Relaxed structures: NiAl on In2AsP(110)

The contact is strained to fit the semiconductor's face, in one or more orientations, and the learned potential PET-MAD chose the terminations. DFT then relaxed each cell, with the semiconductor's middle held.

A periodic cell with two interfaces (Al63As27In56Ni63P28), relaxed in r2SCAN:
237
Lattice="8.4958 0 0 0 12.0019 0 -3.5624 -4.9459 44.0214" pbc="T T T"
In 0 0.047 1.062
In 4.248 0.047 1.062
P 2.124 1.5 1.062
P 6.372 1.5 1.062
In 0 6.048 1.062
In 4.248 6.048 1.062
P 2.124 7.501 1.062
P 6.372 7.501 1.062
In 2.124 2.953 3.186
In 6.372 2.953 3.186
As 0 4.501 3.186
As 4.248 4.501 3.186
In 2.124 8.954 3.186
In 6.372 8.954 3.186
As 0 10.502 3.186
As 4.248 10.502 3.186
In 0 0.047 5.309
In 4.248 0.047 5.309
P 2.124 1.5 5.309
P 6.372 1.5 5.309
In 0 6.048 5.309
In 4.248 6.048 5.309
P 2.124 7.501 5.309
P 6.372 7.501 5.309
In 6.367 3.037 7.379
In 6.366 8.928 7.448
As 0.013 10.435 7.391
As 4.225 10.436 7.391
In 2.119 2.948 7.452
As 0.023 4.55 7.464
As 4.215 4.551 7.465
In 2.119 8.883 7.481
P 6.362 1.413 9.321
In -0.022 -0.004 9.474
In 4.25 -0.005 9.476
P 2.114 1.437 9.541
In 0.001 6.109 9.607
In 4.229 6.109 9.608
P 6.363 7.54 9.632
P 2.115 7.601 9.76
As -0.099 4.265 11.52
As 4.32 4.262 11.52
In 6.359 2.509 11.607
As -0.114 -1.308 11.749
In 2.109 2.829 11.723
As 4.334 -1.309 11.751
In 6.358 9.01 11.769
In 2.11 9.289 11.818
In -0.596 0.651 13.518
In 4.81 0.654 13.518
In -0.484 5.242 13.845
In 4.71 5.23 13.848
P 2.111 1.404 13.946
P 6.358 7.511 13.911
P 2.11 8.697 14.311
Al 2.111 -1.167 15.725
Ni 0.708 0.858 15.744
Ni 3.514 0.855 15.75
Al 2.113 3.009 15.731
Al -0.729 -1.195 15.83
Al 4.951 -1.195 15.831
Ni 6.358 0.803 15.752
Al 2.111 6.802 15.787
Al -0.744 2.868 15.864
Al 4.963 2.867 15.867
Ni 6.357 8.815 15.853
Ni 6.36 4.808 15.999
Al -0.7 6.924 15.995
Al 4.92 6.922 15.992
Ni 0.691 8.895 16.007
Ni 3.532 8.895 16.001
Ni 0.662 4.902 16.058
Ni 3.558 4.901 16.058
Ni 0.72 -1.097 17.83
Ni 3.5 -1.099 17.831
Ni 6.361 -1.134 17.844
Al -0.721 0.863 17.816
Al 2.108 0.896 17.807
Al 4.945 0.862 17.814
Ni 0.702 2.875 17.823
Ni 3.517 2.872 17.832
Ni 6.36 2.845 17.916
Al -0.73 8.877 17.945
Al 4.952 8.877 17.942
Al -0.736 4.865 18.01
Al 2.109 4.872 17.995
Al 4.958 4.864 18.008
Ni 0.721 6.871 17.959
Ni 3.501 6.87 17.957
Ni 6.358 6.855 17.956
Al 2.11 8.877 17.966
Ni 0.7 0.869 19.843
Ni 3.52 0.881 19.839
Al -0.712 -1.119 19.886
Al 2.108 -1.127 19.899
Al 4.937 -1.113 19.884
Ni 6.36 0.901 19.866
Al -0.709 2.878 19.932
Al 2.106 2.875 19.921
Al 4.935 2.881 19.933
Ni 6.358 8.902 19.946
Ni 0.7 4.884 20.019
Ni 3.52 4.88 20.015
Ni 6.36 4.891 20.033
Al -0.724 6.878 20.002
Al 2.114 6.876 20.017
Al 4.942 6.878 20.002
Ni 0.69 8.854 19.977
Ni 3.532 8.867 19.97
Ni 0.692 -1.138 21.933
Ni 3.529 -1.128 21.918
Ni 6.359 -1.112 21.91
Al -0.713 0.88 21.907
Al 2.108 0.873 21.906
Al 4.938 0.879 21.904
Ni 0.701 2.878 21.968
Ni 3.519 2.87 21.963
Ni 6.361 2.877 21.973
Al -0.722 4.876 22.046
Al 2.115 4.876 22.047
Al 4.939 4.871 22.044
Al -0.734 8.877 21.98
Al 2.119 8.875 21.985
Al 4.947 8.878 21.983
Ni 0.693 6.88 22.054
Ni 3.535 6.876 22.059
Ni 6.351 6.872 22.051
Al 4.944 -1.121 23.95
Ni 0.695 0.889 23.943
Ni 3.525 0.869 23.916
Ni 6.362 0.863 23.908
Al -0.732 -1.12 23.959
Al 2.12 -1.117 23.957
Al -0.724 2.879 24.019
Al 2.115 2.883 24.018
Al 4.942 2.871 24.007
Ni 0.695 8.899 23.992
Ni 3.535 8.883 24.021
Ni 6.351 8.872 24.014
Ni 0.694 4.896 24.093
Ni 3.536 4.874 24.111
Ni 6.352 4.862 24.109
Al -0.735 6.872 24.074
Al 2.123 6.875 24.073
Al 4.945 6.868 24.088
Al -0.717 0.877 25.946
Al 2.105 0.877 25.948
Al 4.946 0.881 25.935
Ni 0.695 -1.141 25.975
Ni 3.557 -1.144 26.012
Ni 6.33 -1.146 26.015
Al -0.705 8.864 26.018
Al 2.093 8.863 26.018
Al 4.945 8.861 26.047
Ni 0.695 2.869 26.073
Ni 3.554 2.902 26.085
Ni 6.333 2.903 26.087
Al -0.714 4.863 26.141
Al 2.103 4.864 26.142
Ni 0.694 6.86 26.069
Al 4.944 4.887 26.153
Ni 3.537 6.869 26.168
Ni 6.351 6.868 26.173
Ni -2.111 0.892 27.885
Ni 3.503 0.885 27.882
Ni 3.417 -3.11 28.05
Al -0.717 -1.065 27.956
Al 2.108 -1.068 27.954
Ni 0.698 0.856 27.986
Ni -2.028 -3.105 28.05
Al 4.943 -1.134 28.09
Al -0.722 2.806 28.086
Al 2.115 2.805 28.089
Al 2.066 6.849 28.123
Al -0.673 6.851 28.125
Ni 0.697 8.821 28.054
Al 4.941 2.857 28.186
Ni 0.694 4.771 28.249
Ni -2.114 4.882 28.215
Ni 3.501 4.875 28.217
Al 4.941 6.932 28.246
P 4.944 -3.047 29.718
As 4.943 0.765 29.717
As 0.695 -0.303 30.136
As 4.943 5.167 30.19
In -0.82 -2.719 30.266
In 2.211 -2.717 30.267
In -0.808 4.567 30.492
In 2.198 4.571 30.496
In 4.944 7.167 32.087
In 4.944 1.484 32.247
In 0.697 1.225 32.342
P -1.331 2.78 32.341
P 2.723 2.778 32.341
In 0.698 6.568 32.4
P -1.266 8.284 32.515
P 2.659 8.285 32.516
As 4.941 -0.384 34.229
In -1.425 -1.977 34.429
In 2.81 -1.975 34.429
As 0.692 -0.419 34.405
As 4.94 5.6 34.361
In -1.469 4.018 34.585
In 2.854 4.015 34.585
As 0.693 5.448 34.733
In 4.938 1.006 36.521
In 4.937 7.077 36.54
P -1.466 -3.406 36.58
P 2.844 -3.406 36.58
In 0.689 1.094 36.574
P -1.466 2.493 36.629
P 2.846 2.492 36.63
In 0.689 7.199 36.64
In -1.438 -1.993 38.712
In 2.809 -1.993 38.712
As 0.685 -0.445 38.712
As 4.933 -0.445 38.712
In -1.438 4.008 38.712
In 2.809 4.008 38.712
As 0.685 5.556 38.712
As 4.933 5.556 38.712
P -1.438 -3.446 40.836
P 2.809 -3.446 40.836
In 0.685 1.102 40.836
In 4.933 1.102 40.836
P -1.438 2.555 40.836
P 2.809 2.555 40.836
In 0.685 7.103 40.836
In 4.933 7.103 40.836
In -1.438 -1.993 42.96
In 2.809 -1.993 42.96
As 0.685 -0.445 42.96
As 4.933 -0.445 42.96
In -1.438 4.008 42.96
In 2.809 4.008 42.96
As 0.685 5.556 42.96
As 4.933 5.556 42.96

A periodic cell with two interfaces (Al25As12In27Ni30P14), relaxed in r2SCAN:
108
Lattice="0 6.001 0 -8.4958 0 0 2.8075 -0.0753 40.2998" pbc="T T T"
In -4.248 0.047 1.062
In 0 0.047 1.062
P -6.372 1.5 1.062
P -2.124 1.5 1.062
In -6.372 2.953 3.186
In -2.124 2.953 3.186
As -4.248 4.501 3.186
As 0 4.501 3.186
In -4.248 0.047 5.309
In 0 0.047 5.309
P -6.372 1.5 5.309
P -2.124 1.5 5.309
In -6.383 2.996 7.393
As -4.223 4.498 7.446
In -2.107 2.942 7.457
As -0.019 4.526 7.457
P -6.381 1.433 9.418
In -4.2 0.105 9.533
In -0.041 0.048 9.613
P -2.11 1.563 9.658
In -6.234 2.86 11.482
As 0.055 4.359 11.649
As -4.247 4.604 11.672
In -2.183 2.934 11.902
In -5.344 1.995 13.979
In 0.22 5.136 14.122
In -5.012 5.082 14.17
P -2.473 2.132 14.5
P 0.439 2.095 14.595
Ni -1.073 0.775 15.68
Ni -1.047 3.43 15.721
Ni -6.742 0.563 15.763
Ni -3.759 0.733 15.754
Ni -3.781 3.453 15.781
Ni -6.729 3.594 15.756
Al -2.423 5.094 17.024
Al -5.289 2.085 17.121
Al -5.229 5.087 17.083
Al 0.355 5.085 17.104
Al -2.411 2.095 17.241
Al 0.407 2.084 17.182
Ni -6.673 0.551 18.505
Ni -3.847 0.59 18.504
Ni -1.022 0.559 18.526
Ni -6.676 3.62 18.515
Ni -3.85 3.589 18.512
Ni -1.017 3.621 18.534
Al -5.265 2.087 19.883
Al -2.428 2.089 19.921
Al 0.396 2.087 19.893
Al -5.254 5.091 19.89
Al -2.44 5.092 19.889
Al 0.397 5.091 19.901
Ni -6.679 0.588 21.263
Ni -3.851 0.594 21.284
Ni -1.016 0.589 21.293
Ni -6.677 3.591 21.267
Ni -3.853 3.586 21.28
Ni -1.017 3.592 21.291
Al 0.406 2.09 22.641
Al -5.264 2.086 22.661
Al -2.437 2.087 22.67
Al -5.265 5.092 22.655
Al -2.432 5.092 22.661
Al 0.399 5.091 22.675
Ni -6.687 0.569 24.031
Ni -1.007 0.584 24.045
Ni -6.678 3.61 24.02
Ni -3.851 3.625 24.041
Ni -1.017 3.599 24.036
Ni -3.848 0.545 24.054
Al 0.415 2.104 25.322
Al -5.254 2.083 25.375
Al -2.459 2.088 25.399
Al -5.313 5.085 25.458
Al -2.398 5.086 25.459
Al 0.418 5.089 25.548
Ni -3.868 0.575 26.79
Ni -0.964 0.743 26.784
Ni -0.995 3.449 26.771
Ni -3.869 3.585 26.796
Ni 1.759 0.796 26.88
Ni 1.797 3.4 26.855
P -5.153 2.078 27.978
P 0.296 2.118 28.04
Al -2.512 2.059 28.234
In -5.43 5.145 28.419
In -2.185 5.142 28.395
In 0.639 2.918 30.606
In -3.385 2.615 30.746
As -5.572 4.248 30.84
As -1.475 4.488 30.828
In -5.717 -0.042 32.843
P 0.703 1.48 32.798
In -1.401 0.037 32.918
P -3.574 1.364 32.945
In -3.564 2.877 34.991
In 0.683 2.877 34.991
As -5.688 4.426 34.991
As -1.44 4.426 34.991
In -5.688 -0.028 37.114
In -1.44 -0.028 37.114
P -3.564 1.425 37.114
P 0.683 1.425 37.114
In -3.564 2.877 39.238
In 0.683 2.877 39.238
As -5.688 4.426 39.238
As -1.44 4.426 39.238

A periodic cell with two interfaces (Al63As24In52Ni63P28), relaxed in r2SCAN:
230
Lattice="8.4958 0 0 0 12.0019 0 1.7995 1.7478 41.8217" pbc="T T T"
In 4.248 0.047 1.062
In 8.496 0.047 1.062
P 2.124 1.5 1.062
P 6.372 1.5 1.062
In 4.248 6.048 1.062
In 8.496 6.048 1.062
P 2.124 7.501 1.062
P 6.372 7.501 1.062
In 2.124 2.953 3.185
In 6.372 2.953 3.185
As 4.248 4.501 3.185
As 8.496 4.501 3.185
In 2.124 8.954 3.185
In 6.372 8.954 3.185
As 4.248 10.502 3.185
As 8.496 10.502 3.185
P 2.124 1.5 5.309
P 6.372 1.5 5.309
In 4.248 6.048 5.309
In 8.496 6.048 5.309
P 2.124 7.501 5.309
P 6.372 7.501 5.309
In 4.248 12.049 5.309
In 8.496 12.049 5.309
In 6.395 2.925 7.446
As 4.264 4.47 7.404
As 8.51 4.459 7.379
In 2.088 8.994 7.408
In 6.365 8.966 7.417
In 2.139 2.924 7.453
As 4.238 10.504 7.458
As 8.468 10.533 7.462
In 4.168 6.121 9.432
In 8.514 5.99 9.484
P 6.37 7.465 9.507
P 2.072 7.553 9.519
P 2.16 1.453 9.58
P 6.433 1.478 9.573
In 4.311 12.067 9.575
In 8.557 11.981 9.67
As 8.384 4.351 11.546
As 4.019 4.524 11.49
In 6.146 2.994 11.643
In 6.363 8.926 11.601
In 1.993 2.8 11.769
As 8.591 10.575 11.944
As 4.635 10.938 11.935
In 1.537 8.08 12.026
In 8.792 5.981 13.546
In 2.473 10.935 13.491
In 4.678 5.79 13.63
In 6.631 11.721 13.589
P 6.702 7.555 13.723
P 1.71 1.594 14.075
P 3.33 8.076 14.084
P 5.619 2.705 14.203
Al 3.651 2.103 15.611
Ni 6.085 1.198 15.728
Al 7.387 3.434 15.727
Ni 4.918 4.252 15.73
Al 5.455 8.771 15.658
Al 8.411 0.734 15.76
Al 2.574 4.772 15.83
Al 1.626 7.424 15.792
Ni 7.765 8.105 15.775
Ni 3.091 9.48 15.755
Al 0.713 10.066 15.841
Ni 2.258 12.047 15.777
Ni 1.235 2.787 15.886
Al 6.431 6.097 15.88
Ni 3.962 6.76 15.931
Ni 6.917 10.73 15.929
Al 4.575 11.365 15.861
Ni 8.772 5.41 15.978
Ni 4.073 0.776 17.756
Ni 7.852 2.06 17.769
Al 5.506 2.74 17.758
Ni 3.172 3.375 17.751
Ni 6.903 4.719 17.805
Ni 2.139 6.112 17.843
Ni 5.89 7.463 17.79
Ni 1.218 8.756 17.846
Ni 5.024 10.061 17.843
Al 2.648 10.755 17.849
Ni 8.787 11.43 17.831
Al 1.724 1.409 17.855
Al 0.777 4.059 17.903
Al 4.522 5.419 17.86
Al 8.269 6.781 17.877
Al 3.551 8.119 17.878
Al 7.365 9.398 17.868
Al 6.432 12.082 17.877
Ni 5.021 4.068 19.837
Ni 5.949 1.424 19.854
Al 3.598 2.082 19.852
Ni 1.247 2.735 19.916
Al 7.378 3.406 19.863
Al 2.654 4.733 19.859
Ni 8.792 5.419 19.901
Al 6.417 6.083 19.856
Ni 4.043 6.746 19.88
Al 1.696 7.43 19.894
Ni 7.83 8.093 19.913
Al 5.468 8.742 19.889
Ni 3.124 9.442 19.921
Al 9.253 10.09 19.883
Ni 6.881 10.74 19.901
Al 4.531 11.43 19.859
Ni 2.171 12.083 19.901
Al 8.308 12.755 19.876
Al 1.702 1.41 21.948
Ni 7.835 2.077 21.935
Al 5.479 2.751 21.894
Ni 3.121 3.408 21.912
Al 9.257 4.079 21.926
Ni 6.9 4.752 21.915
Al 4.539 5.407 21.882
Ni 2.177 6.085 21.92
Al 8.311 6.748 21.926
Ni 5.952 7.407 21.924
Al 3.591 8.087 21.92
Ni 1.224 8.756 21.939
Al 7.364 9.412 21.932
Ni 4.999 10.088 21.913
Al 2.64 10.762 21.947
Ni 8.772 11.419 21.923
Al 6.416 12.089 21.914
Ni 4.061 12.757 21.91
Ni 5.946 1.428 23.938
Ni 4.998 4.1 23.911
Al 2.645 4.747 23.94
Ni 4.072 6.74 23.91
Ni 6.912 10.73 23.936
Al 3.579 2.09 23.963
Ni 1.212 2.763 23.988
Al 7.359 3.432 23.952
Ni 8.789 5.429 23.954
Al 6.43 6.088 23.974
Al 1.708 7.427 23.975
Ni 7.855 8.076 23.972
Al 5.491 8.745 23.974
Ni 3.126 9.412 23.965
Al 9.27 10.081 23.996
Al 4.545 11.405 23.962
Ni 2.187 12.079 24.013
Al 8.318 12.741 23.976
Al 5.425 2.791 25.946
Ni 2.194 6.075 25.949
Al 6.448 12.047 25.915
Al 1.683 1.453 25.99
Ni 7.797 2.113 25.99
Ni 3.064 3.481 26.016
Al 9.214 4.121 26.027
Ni 6.874 4.759 26.02
Al 4.54 5.431 25.991
Ni 6.004 7.426 26.039
Al 3.63 8.056 25.961
Al 7.412 9.41 26.009
Ni 4.075 12.726 25.996
Al 8.335 6.714 26.052
Ni 1.261 8.736 26.091
Ni 5.043 10.059 26.057
Al 2.674 10.734 26.067
Ni 8.831 11.391 26.074
Ni 5.926 1.364 27.804
Al 3.605 2.114 27.95
Ni 9.668 2.819 28.019
Al 7.231 3.39 28.015
Ni 4.918 4.115 28.05
Ni 4.111 6.773 28.011
Al 1.755 7.313 28.025
Ni 3.228 9.205 28.033
Ni 6.903 10.808 27.99
Al 8.25 12.792 27.992
Al 2.652 4.808 28.076
Al 6.396 6.051 28.058
Ni 7.947 8.027 28.056
Al 5.592 8.742 28.082
Al 4.532 11.421 28.067
Ni 2.067 12.315 28.075
Al 9.32 10.1 28.182
Ni 8.76 5.292 28.349
P 2.755 10.749 29.536
P 7.441 9.581 29.794
P 8.577 3.641 30.005
P 4.27 3.306 30.129
In 6.26 1.661 30.282
In 2.008 1.757 30.296
In 8.239 6.997 30.332
In 3.913 7.963 30.407
As 6.195 6.35 32.098
As 1.822 6.47 32.112
In 3.843 10.453 32.09
In 3.973 4.787 32.188
In 8.122 10.66 32.174
As 5.953 12.113 32.346
As 1.79 12.205 32.374
In 8.272 4.655 32.456
P 3.904 3.316 34.342
In 6.09 7.783 34.344
In 1.816 1.8 34.421
In 5.969 1.769 34.38
In 1.83 7.82 34.389
P 3.958 9.24 34.419
P 8.199 9.255 34.363
P 8.148 3.155 34.471
In 3.924 4.701 36.513
In 8.171 4.701 36.513
As 1.8 6.249 36.513
As 6.047 6.249 36.513
In 3.924 10.702 36.513
In 8.171 10.702 36.513
As 1.8 12.25 36.513
As 6.047 12.25 36.513
In 1.8 1.795 38.636
In 6.047 1.795 38.636
P 3.924 3.248 38.636
P 8.171 3.248 38.636
In 1.8 7.796 38.636
In 6.047 7.796 38.636
P 3.924 9.249 38.636
P 8.171 9.249 38.636
In 3.924 4.701 40.76
In 8.171 4.701 40.76
As 1.8 6.249 40.76
As 6.047 6.249 40.76
In 3.924 10.702 40.76
In 8.171 10.702 40.76
As 1.8 12.25 40.76
As 6.047 12.25 40.76

A periodic cell with two interfaces (Al38As18In41Ni38P21), relaxed in r2SCAN:
156
Lattice="0 6.001 0 -12.7437 0 0 -5.0205 0.0294 40.0703" pbc="T T T"
In -12.744 0.047 1.062
In -8.496 0.047 1.062
In -4.248 0.047 1.062
P -10.62 1.5 1.062
P -6.372 1.5 1.062
P -2.124 1.5 1.062
In -10.62 2.953 3.186
In -6.372 2.953 3.186
In -2.124 2.953 3.186
As -12.744 4.501 3.186
As -8.496 4.501 3.186
As -4.248 4.501 3.186
In -12.744 0.047 5.309
In -8.496 0.047 5.309
In -4.248 0.047 5.309
P -10.62 1.5 5.309
P -6.372 1.5 5.309
P -2.124 1.5 5.309
In -10.609 2.972 7.437
In -2.138 2.984 7.408
As -12.737 4.508 7.428
As -8.479 4.512 7.439
As -4.274 4.508 7.44
In -6.369 2.93 7.46
P -2.164 1.448 9.447
In -12.739 0.093 9.537
In -8.501 0.047 9.581
P -10.612 1.531 9.575
P -6.368 1.528 9.626
In -4.273 5.987 9.63
In -2.208 2.986 11.45
As -12.807 4.517 11.612
In -6.125 3.079 11.716
As -8.499 4.472 11.713
In -10.663 2.892 11.782
As -4.104 4.765 11.937
In -9.002 0.409 13.463
P -14.383 1.959 13.83
In -14.161 5.334 13.778
In -5.649 1.982 14.309
In -11.863 2.127 14.428
P -5.676 5.059 15.043
P -11.646 5.122 15.134
Ni -7.474 0.448 15.522
Ni -7.39 3.694 15.578
Al -2.938 2.068 15.855
Al -3.071 5.032 15.913
Al -9.25 2.075 16.035
Al -9.375 5.046 16.056
Ni -4.89 0.657 16.484
Ni -4.879 3.47 16.514
Ni -11.246 3.42 16.614
Ni -11.255 0.749 16.666
Al -13.206 2.077 17.249
Al -13.154 5.082 17.152
Al -6.797 2.062 17.261
Al -6.764 5.086 17.358
Ni -2.353 0.553 17.78
Ni -2.365 3.578 17.796
Ni -8.731 0.549 17.924
Ni -8.715 3.595 17.912
Al -4.239 2.064 18.443
Al -4.247 5.072 18.434
Al -10.606 2.089 18.549
Al -10.643 5.076 18.485
Ni -12.543 0.562 19.111
Ni -6.141 0.585 19.145
Ni -12.546 3.599 19.096
Ni -6.151 3.56 19.138
Al -14.44 2.073 19.706
Al -14.442 5.074 19.694
Al -8.055 2.072 19.756
Al -8.052 5.073 19.775
Ni -3.589 0.566 20.328
Ni -3.586 3.58 20.329
Ni -9.951 0.555 20.369
Ni -9.954 3.599 20.377
Al -11.88 2.081 20.975
Al -5.487 2.075 20.969
Al -11.872 5.074 20.984
Al -5.484 5.075 20.979
Ni -13.775 0.569 21.594
Ni -7.406 0.569 21.615
Ni -13.782 3.584 21.597
Ni -7.406 3.578 21.621
Al -9.316 2.075 22.228
Al -2.924 2.073 22.206
Al -2.92 5.081 22.225
Al -9.313 5.075 22.255
Ni -11.222 0.582 22.837
Ni -4.824 0.601 22.821
Ni -4.829 3.552 22.82
Ni -11.226 3.569 22.853
Al -6.729 2.073 23.444
Al -13.11 2.075 23.481
Al -13.101 5.081 23.5
Al -6.728 5.074 23.458
Ni -14.994 0.618 24.118
Ni -8.631 0.594 24.105
Ni -14.995 3.547 24.1
Ni -8.623 3.551 24.107
Al -10.565 2.079 24.712
Al -4.156 2.089 24.709
Al -10.585 5.073 24.724
Al -4.188 5.07 24.659
Ni -6.062 0.606 25.281
Ni -6.075 3.53 25.307
Ni -12.474 0.66 25.423
Ni -12.477 3.495 25.411
Al -7.961 2.062 25.941
Al -14.371 5.073 25.891
Al -8.009 5.068 25.868
Al -14.405 2.096 26.063
Ni -3.622 0.463 26.532
Ni -9.933 0.604 26.551
Ni -9.867 3.544 26.569
Ni -3.561 3.74 26.605
Al -5.37 2.084 27.176
Al -11.804 2.076 27.328
In -11.926 5.07 27.48
In -5.704 5.062 27.532
P -9.176 2.043 28.129
P -15.784 2.108 28.093
In -8.844 5.249 28.491
In -15.399 5.377 28.58
P -7.067 1.582 28.765
In -11.477 2.572 30.088
As -13.512 4.64 30.264
As -4.976 4.656 30.362
In -15.643 2.934 30.611
In -7.085 3.085 30.832
As -9.412 4.331 30.798
In -4.998 0.043 32.612
P -11.456 1.583 32.558
In -13.493 6.021 32.57
In -9.347 0.144 32.676
P -15.623 1.479 32.677
P -7.127 1.451 32.754
In -15.64 2.982 34.761
In -11.392 2.982 34.761
In -7.144 2.982 34.761
As -13.516 4.53 34.761
As -9.268 4.53 34.761
As -5.02 4.53 34.761
In -13.516 0.077 36.885
In -9.268 0.077 36.885
In -5.02 0.077 36.885
P -15.64 1.53 36.885
P -11.392 1.53 36.885
P -7.144 1.53 36.885
In -15.64 2.982 39.008
In -11.392 2.982 39.008
In -7.144 2.982 39.008
As -13.516 4.53 39.008
As -9.268 4.53 39.008
As -5.02 4.53 39.008
